Relaxed surfaces of Hf5Ge3 (P63/mcm)

Miller indices refer to the conventional cell with roughly a = 7.9 Å, c = 5.5 Å. A slab's termination, or an adsorbate's site, needn't be the most stable one. Unless it was free, the lattice is the bulk crystal's, which may come from another functional.

A (21-31) slab (30 Ge and 50 Hf atoms), relaxed in PBEsol:
80
Lattice="9.6254 0 0 3.0102 13.1888 0 0 0 26.0489" pbc="T T F"
Hf 6.398 2.787 7.613
Ge 7.821 11.951 7.573
Hf 9.632 2.319 7.962
Hf 4.74 7.751 7.989
Ge 7.49 7.843 8.087
Ge 10.573 4.915 8.22
Ge 4.994 5.102 8.34
Hf 7.26 0.009 8.381
Hf 2.433 0.054 8.401
Ge 2.057 8.28 8.395
Hf 9.509 9.985 8.483
Hf 7.777 5.056 8.633
Hf 2.949 3.188 8.73
Hf 3.102 10.893 8.939
Hf 6.201 10.116 8.951
Ge 4.858 1.272 9.198
Hf 9.498 6.974 9.749
Ge 7.859 2.494 9.904
Hf 3.015 6.167 9.987
Hf 7.822 11.938 10.36
Ge 4.171 8.86 10.541
Ge 10.626 11.611 10.531
Hf 6.204 7.111 10.636
Hf 9.651 0.586 10.657
Hf 5.501 3.819 10.696
Hf 10.277 3.876 10.746
Ge 5.068 11.979 10.737
Ge 8.253 9.254 10.851
Hf 11.039 8.89 11.094
Hf 3.182 1.473 11.337
Hf 6.383 0.739 11.477
Ge 7.976 5.252 11.463
Ge 10.973 6.325 12.134
Hf 3.03 10.799 12.247
Hf 6.222 9.996 12.451
Hf 7.921 2.68 12.665
Ge 1.067 2.257 12.851
Hf 3.088 4.426 12.97
Hf 3.869 7.71 13.005
Hf 8.647 7.703 13.044
Ge 7.358 12.714 12.965
Ge 5.159 2.699 13.084
Hf 9.429 10.987 13.079
Ge 11.449 13.156 13.197
Hf 4.595 12.733 13.384
Hf 6.294 5.417 13.598
Hf 9.486 4.614 13.802
Ge 11.169 9.088 13.915
Hf 3.124 1.485 14.572
Ge 4.54 10.161 14.586
Hf 6.325 0.751 14.712
Hf 11.103 6.522 14.955
Ge 4.263 6.158 15.198
Ge 7.448 3.434 15.312
Hf 11.865 11.537 15.303
Hf 9.481 1.638 15.391
Hf 6.312 8.301 15.412
Hf 7.016 11.594 15.353
Ge 1.89 3.802 15.518
Ge 8.345 6.553 15.507
Hf 4.695 3.475 15.688
Hf 9.501 9.246 16.062
Ge 4.658 12.919 16.145
Hf 3.018 8.438 16.3
Ge 4.649 0.952 16.851
Hf 9.415 4.52 17.11
Hf 6.315 5.297 17.098
Hf 9.567 12.225 17.319
Hf 4.74 10.357 17.416
Hf 7.073 2.17 17.648
Hf 3.008 5.428 17.565
Hf 2.246 2.215 17.668
Ge 10.459 7.132 17.654
Ge 7.522 10.311 17.709
Ge 11.569 10.497 17.829
Ge 5.027 7.57 17.962
Hf 7.777 7.661 18.06
Hf 12.51 13.094 18.087
Hf 6.119 12.626 18.436
Ge 4.696 3.462 18.476

A (21-32) slab (36 Ge and 60 Hf atoms), relaxed in PBEsol:
96
Lattice="9.6254 0 0 3.3671 16.3981 0 0 0 25.6696" pbc="T T F"
Hf 8.084 4.905 7.487
Hf 10.012 13.318 7.525
Ge 8.064 7.773 7.61
Ge 5.262 4.593 7.65
Ge 1.126 4.79 7.924
Hf 3.132 14.242 7.894
Hf 9.752 9.803 8.104
Ge 11.911 11.528 8.227
Hf 2.166 0.128 8.315
Hf 10.638 16.379 8.332
Hf 3.244 3.08 8.563
Ge 7.839 11.763 8.649
Hf 9.564 2.364 8.698
Hf 3.235 6.413 8.709
Ge 4.939 8.57 8.694
Hf 5.09 11.297 8.659
Ge 4.711 0.863 9.318
Hf 6.492 6.312 9.305
Ge 5.407 14.044 9.329
Hf 8.176 14.446 9.329
Hf 6.489 2.945 9.57
Hf 9.759 7.046 9.569
Hf 7.295 9.384 9.905
Ge 10.893 14.286 9.936
Hf 2.549 9.448 10.012
Ge 8.535 4.588 10.224
Hf 9.826 11.794 10.518
Hf 3.349 15.936 10.514
Ge 1.73 1.631 10.563
Hf 1.716 4.378 10.643
Ge 4.47 4.786 10.569
Hf 3.412 12.576 10.601
Hf 6.63 15.734 11.216
Ge 2.171 7.069 11.321
Hf 4.925 7.473 11.289
Ge 4.901 10.297 11.31
Hf 6.624 12.391 11.329
Hf 6.435 0.131 11.408
Ge 7.691 7.331 11.661
Hf 4.075 2.46 11.876
Hf 8.865 2.486 11.922
Ge 8.682 14.012 12.085
Hf 9.749 8.98 12.326
Hf 6.504 4.808 12.376
Ge 11.539 11.021 12.422
Hf 9.734 5.621 12.525
Ge 4.615 14.268 12.466
Hf 11.456 13.81 12.562
Hf 1.655 0.588 13.108
Hf 3.378 8.776 13.145
Ge 8.497 0.129 13.203
Ge 1.572 3.377 13.247
Hf 3.363 5.417 13.344
Hf 6.607 9.59 13.294
Ge 4.429 0.385 13.584
Hf 4.246 11.912 13.748
Hf 9.037 11.938 13.794
Ge 5.42 7.066 14.009
Hf 6.488 2.006 14.34
Ge 10.941 7.328 14.348
Hf 6.676 14.266 14.262
Ge 8.211 4.101 14.36
Hf 8.186 6.925 14.381
Hf 9.849 15.061 14.454
Hf 11.396 10.019 15.027
Hf 9.699 1.821 15.069
Ge 8.642 9.611 15.1
Ge 11.382 12.766 15.106
Hf 3.286 2.603 15.151
Hf 3.504 14.859 15.155
Ge 4.576 9.809 15.446
Ge 2.218 0.112 15.733
Hf 10.563 4.949 15.657
Hf 5.816 5.013 15.764
Hf 3.353 7.351 16.101
Hf 6.622 11.453 16.1
Ge 7.704 0.354 16.341
Hf 8.303 16.349 16.341
Hf 6.619 8.085 16.365
Ge 8.4 13.534 16.352
Ge 5.273 2.635 17.021
Hf 8.021 3.101 17.011
Ge 8.173 5.827 16.975
Hf 9.876 7.984 16.961
Hf 3.547 12.033 16.972
Hf 9.868 11.317 17.106
Hf 5.841 14.416 17.338
Ge 1.201 2.869 17.443
Hf 10.945 14.269 17.354
Hf 3.36 4.594 17.565
Ge 2.36 9.607 17.745
Hf 0.354 0.155 17.775
Ge 7.849 9.804 18.019
Hf 3.099 1.08 18.145
Ge 5.048 6.624 18.059
Hf 5.027 9.492 18.182

A (11-21) slab (24 Ge and 40 Hf atoms), relaxed in PBEsol with the first 23 atoms held:
64
Lattice="9.6254 0 0 -0.119 9.6246 0 0 0 27.4795" pbc="T T F"
Hf 6.343 6.421 11.617
Hf 7.209 0.005 12.414
Hf 9.591 2.416 12.404
Hf 6.377 3.208 12.409
Hf 3.129 6.416 12.409
Hf -0.084 7.209 12.414
Hf 2.297 9.62 12.404
Hf 3.164 3.203 13.202
Ge 4.882 1.14 13.564
Ge 1.08 4.895 13.564
Ge 5.179 5.243 13.916
Hf 7.942 4.792 14.013
Hf 4.694 8 14.013
Ge 7.457 7.55 14.111
Ge 7.873 2.028 14.463
Ge 1.931 7.897 14.463
Hf 9.472 9.59 14.825
Hf 3.164 0.752 15.622
Hf 0.713 3.173 15.622
Hf 5.545 3.163 15.612
Hf 3.094 5.584 15.612
Hf 9.506 6.376 15.617
Hf 6.258 9.584 15.617
Ge 8.249 8.352 7.474
Hf 8.058 1.325 7.582
Hf 1.225 8.074 7.582
Ge 1.245 1.26 7.71
Ge 5.396 1.606 8.059
Ge 1.539 5.415 8.059
Hf 3.257 3.298 8.542
Hf 3.29 0.008 9.069
Hf -0.033 3.29 9.069
Hf 6.466 4.048 9.196
Hf 3.968 6.515 9.196
Hf 8.778 6.465 9.278
Hf 6.356 8.857 9.278
Hf 9.491 9.609 10.045
Ge 7.568 1.74 10.332
Ge 1.647 7.589 10.332
Ge 2.01 2.035 10.671
Hf 4.782 1.607 10.813
Hf 1.548 4.802 10.813
Ge 4.357 4.411 10.885
Ge 8.42 4.703 11.254
Ge 4.598 8.478 11.254
Hf 6.261 6.339 16.475
Ge 8.034 4.317 16.815
Ge 4.217 8.087 16.815
Ge 8.282 8.385 17.082
Hf 7.999 1.557 17.2
Hf 1.458 8.018 17.2
Ge 1.163 1.178 17.414
Ge 5.224 1.429 17.7
Hf 3.169 3.209 17.729
Ge 1.364 5.242 17.7
Hf 6.258 3.859 18.766
Hf 3.781 6.305 18.766
Hf 8.687 6.355 18.81
Hf 6.247 8.765 18.81
Hf 9.583 3.203 18.921
Hf 3.084 9.622 18.921
Hf 9.352 9.469 19.425
Ge 7.51 1.647 19.946
Ge 1.554 7.53 19.946

A (10-11) slab (18 Ge and 30 Hf atoms), relaxed in PBEsol with the first 16 atoms held:
48
Lattice="7.9075 0 0 3.9538 8.7759 0 0 0 27.2539" pbc="T T F"
Ge 10.319 5.833 11.783
Hf 3.954 3.497 11.896
Hf 1.989 0.858 12.253
Ge 4.822 0.858 12.253
Hf 7.908 6.995 12.61
Ge 6.365 4.659 12.723
Hf 8.902 3.918 13.317
Hf 10.867 8.29 13.33
Ge 5.496 7.549 13.924
Hf 3.954 5.213 14.037
Ge 3.085 2.574 14.394
Hf 5.919 2.574 14.394
Hf 7.908 8.711 14.751
Ge 9.45 6.375 14.865
Hf 0.994 1.23 15.471
Hf 6.913 5.634 15.458
Hf 7.82 8.74 7.62
Ge 2.354 2.369 7.656
Ge 8.658 6.139 7.893
Hf 7.863 3.422 8.214
Hf 5.949 6.403 8.227
Ge 6.36 1.15 8.375
Hf 0.96 0.453 9.137
Hf 2.877 4.861 9.097
Ge 5.483 4.148 9.614
Hf 4.021 1.79 9.715
Hf 9.889 7.851 10.028
Ge 7.077 7.97 10.188
Ge 1.541 2.918 10.548
Hf 7.898 5.246 10.454
Hf 6.927 2.188 11.155
Hf 4.942 6.608 11.186
Ge 6.374 0.495 16.086
Hf 3.95 6.952 16.206
Hf 1.969 4.282 16.522
Ge 4.793 4.294 16.526
Hf 3.932 1.667 16.907
Ge 6.353 8.091 16.934
Hf 6.906 2.954 17.544
Hf 8.91 7.357 17.614
Ge 1.576 2.255 18.397
Hf 5.898 5.99 18.525
Hf 3.972 8.742 18.479
Ge 3.117 6.037 18.795
Hf 4.066 3.455 19.077
Ge 5.496 1.072 19.184
Hf 8.666 4.788 19.236
Hf 3.003 0.131 19.46

A (21-30) slab (24 Ge and 40 Hf atoms), relaxed in PBEsol:
64
Lattice="5.4881 0 0 0 20.9213 0 0 0 24.4707" pbc="T T F"
Ge 4.116 15.761 7.587
Ge 4.116 20.058 7.582
Hf 4.116 7.893 7.862
Hf 2.783 1.487 7.997
Hf 5.449 1.487 7.997
Ge 1.372 8.892 8.024
Hf 4.116 13.197 8.259
Hf 1.372 14.893 8.406
Hf 4.116 4.519 8.454
Ge 4.116 10.536 8.615
Hf 2.777 17.913 8.72
Hf 5.455 17.913 8.72
Ge 1.372 3.718 8.898
Hf 1.372 11.548 8.92
Hf 1.372 6.422 9.079
Ge 1.372 20.32 9.202
Ge 4.116 6.579 10.155
Ge 4.116 2.345 10.259
Hf 4.116 15.396 10.351
Hf 4.116 20.592 10.407
Hf 0 8.961 10.533
Hf 2.744 8.961 10.533
Ge 1.372 16.387 10.633
Hf 1.372 1.503 10.913
Hf 4.116 11.892 10.995
Ge 4.116 18.032 11.216
Hf 0.003 4.498 11.361
Hf 2.741 4.498 11.361
Hf 1.372 13.821 11.472
Ge 1.372 11.144 11.612
Hf 1.372 19.027 11.553
Ge 1.372 6.897 11.825
Ge 4.116 14.025 12.646
Hf 4.116 1.895 12.918
Ge 4.116 9.777 12.858
Hf 4.116 7.101 12.999
Hf 2.747 16.424 13.109
Hf 5.485 16.424 13.109
Ge 1.372 2.89 13.255
Hf 1.372 9.029 13.476
Hf 4.116 19.419 13.558
Ge 4.116 4.535 13.838
Hf 0 11.96 13.938
Hf 2.744 11.96 13.938
Hf 1.372 0.33 14.064
Hf 1.372 5.526 14.12
Ge 1.372 18.576 14.212
Ge 1.372 14.343 14.316
Ge 4.116 0.601 15.268
Hf 4.116 14.499 15.391
Hf 4.116 9.374 15.551
Ge 4.116 17.203 15.573
Hf 0.033 3.008 15.751
Hf 2.711 3.008 15.751
Ge 1.372 10.385 15.856
Hf 1.372 16.403 16.017
Hf 4.116 6.028 16.065
Hf 1.372 7.724 16.211
Ge 4.116 12.029 16.446
Hf 0.039 19.435 16.474
Hf 2.705 19.435 16.474
Hf 1.372 13.028 16.609
Ge 1.372 0.863 16.889
Ge 1.372 5.161 16.883
